Ca4NiO6 (R-3c)

The starting structure is a guess, made by putting other elements into another crystal's structure, and relaxing or resizing it with learned potentials.

We optimised the atoms and lattice with plane-wave r2SCAN in our DFT code, keeping the symmetry. For comparison we relaxed it with PBEsol (our DFT code) and the machine-learned potential PET-OMat-S+D3(BJ).

Computing times, on virtual CPUs of a shared AMD EPYC server
Method | k-points | One run
r2SCAN (our DFT code) | 3×3×3 | 38 s on 1 CPU
r2SCAN (VASP) | 3×3×3 | not given
PBEsol (our DFT code) | 3×3×3 | 24 s on 1 CPU
HLE17 (VASP) | 3×3×3 | not given
r2SCAN+rVV10 (our DFT code) | 3×3×3 | 15 s on 1 CPU
HISS (our DFT code) | 2×2×2 | 61 s on 1 CPU
HSE06 (our DFT code) | 2×2×2 | 39 s on 1 CPU
HSE06 (VASP) | 2×2×2 | not given
PET-OMat-S+D3(BJ) | n/a | under 1 s on 1 CPU
PBEsol+DMFT (w2dynamics) | 6×6×6 | not given
One run is the wall time to compute the 22-atom cell from scratch, at fixed geometry with those k-points, plus any analysis of its bands, orbitals and charges, which differs between methods. DMFT's k-points and times are for primitive cells, which can have fewer atoms, and one run covers its bands and all the iterations of its loop.

The properties listed below are for a state with no moment on Ni.

{"space_group": "R-3c (No. 167, hexagonal axes)", "abc_angstrom": [9.093, 9.093, 11.075], "angles": [90, 90, 120], "sites": [["O", "36f", 0.1846, 0.0295, 0.0994], ["Ca", "6a", 0, 0, 0.25], ["Ca", "18e", 0, 0.3713, 0.25], ["Ni", "6b", 0, 0, 0]]}

Method | Formation energy (eV/atom) | Bulk modulus (GPa) | Shear modulus (GPa)
r2SCAN | −2.640 | n/a | n/a
PBEsol | −2.470 | 122 | 68
PET-OMat-S+D3(BJ) | n/a | 118 | 68

At 0 K, PBEsol finds no imaginary vibration at the zone centre.